Orthorhombic TlInCdGeSe4 from first principles

This crystal was modelled from Tl2CdGeSe4 (I-42m; itself a constructed crystal) by replacing 50% of the Tl by In in an ordered pattern.

HSE06: hybrid DFT (our DFT code), gave the structure
r2SCAN: meta-GGA DFT (our DFT code), relaxed for itself
MACE-MPA-0: machine-learned potential, relaxed for itself

Computing times, on virtual CPUs of a shared AMD EPYC server
Method | k-points | One run
HSE06 (our DFT code) | 5×5×5 | 98 s on 4 CPUs
HSE06 (VASP) | 3×3×3 | not given
r2SCAN (our DFT code) | 5×5×5 | 95 s on 1 CPU
r2SCAN+rVV10 (VASP) | 5×5×5 | not given
rMS-RPBEl (VASP) | 5×5×5 | not given
r2SCAN0 (our DFT code) | 3×3×3 | 1.8 min on 2 CPUs
MACE-MPA-0 | n/a | under 1 s on 1 CPU
One run is the wall time to compute the 8-atom cell from scratch, at fixed geometry with those k-points, plus any analysis of its bands, orbitals and charges, which differs between methods. Semilocal runs correct the energies, forces and stresses of HSE06 (VASP) and r2SCAN0 (our DFT code) for a coarse k-mesh, and a single run's time leaves them out.

Spin-orbit coupling is left out of the properties listed below, though the crystal holds Tl.

The crystal is orthorhombic (I222). Its primitive cell in extended XYZ format, in Å:
8
Lattice="-4.0822 4.0466 3.38 4.0822 -4.0466 3.38 4.0822 4.0466 -3.38" pbc="T T T"
Ge 0 0 3.38
Se -1.327 1.33 1.923
Se 1.327 1.33 4.837
Se 5.409 2.717 -1.457
Se 2.755 2.717 1.457
Cd 0 0 0
In 4.082 0 0
Tl 0 4.047 0

Cd has 4 Se at 2.69 Å; Ge has 4 Se at 2.38 Å.

At 0 K, PBEsol in our DFT code finds it unstable, with imaginary vibration at the zone centre (down to 33i cm⁻¹).

Property | HSE06 | r2SCAN | MACE-MPA-0
Band gap (eV) | 0.84 | 0.60 | n/a
Formation energy (eV/atom) | −0.464 | −0.483 | −0.406
Volume per atom (Å³) | 27.92 | 27.58 | 28.45
Harmonic-mean electron mass (m_e) | n/a | 0.480 | n/a
Harmonic-mean hole mass (m_e) | n/a | 0.57 | n/a

In HSE06 the gap is direct. r2SCAN0 typically makes a semiconductor's gap 0.7 eV too wide. The hybrid r2SCAN0 in our DFT code disagrees on the band gap, giving 1.65 eV. PBEsol in our DFT code disagrees on the band gap, giving 0.04 eV.